Relaxed point defects in YCo2P2 (I4/mmm)

Each is one defect in a periodic cell, named by the atoms that it adds and removes. Nearby atoms may have rearranged, and its site needn't be the most stable one. Unless it was free, the lattice is the bulk crystal's, which may come from another functional.

One interstitial H atom (Co16HP16Y8, net moment 0.1 μB), relaxed in r2SCAN with the lattice free:
41
Lattice="3.8438 3.8512 0 -3.8438 0 18.6648 0 0 37.3296" pbc="T T T"
P 0.022 0.023 3.425
Y 1.893 1.948 4.624
P 0.022 0.116 5.893
Co -1.9 0.023 11.66
Co 0.022 1.948 11.659
P 0.022 0.024 12.788
Y 1.944 1.948 13.991
P 0.022 0.022 15.194
Co -1.9 0.023 16.32
Co 0.022 1.948 16.318
P 1.943 1.948 17.44
Y 0.022 0.023 18.644
P -1.898 1.948 19.845
P 1.941 1.948 19.845
Co -1.9 0.023 20.973
Co 0.022 1.948 20.977
P 0.022 0.022 22.09
H 0.022 1.948 24.076
Co 0.022 1.948 25.604
Co -1.9 0.023 25.653
P -1.888 1.948 26.807
P 1.932 1.948 26.807
Y -3.822 0.015 28
Y 0.022 0.031 28
P -1.898 1.948 29.21
P 1.942 1.948 29.21
Co -1.9 0.023 30.325
Co 0.022 1.948 30.33
P 0.022 0.022 31.453
Y 1.943 1.948 32.656
P 0.022 0.023 33.859
Co -1.9 0.023 34.985
Co 0.022 1.948 34.984
P 1.945 1.948 36.105
Y 0.022 0.023 37.309
Co -1.9 0.023 39.638
Co 0.022 1.948 39.626
Y -1.849 1.948 41.954
P 0.022 3.781 43.223
Co -1.9 0.023 44.318
Co 0.022 1.948 44.392
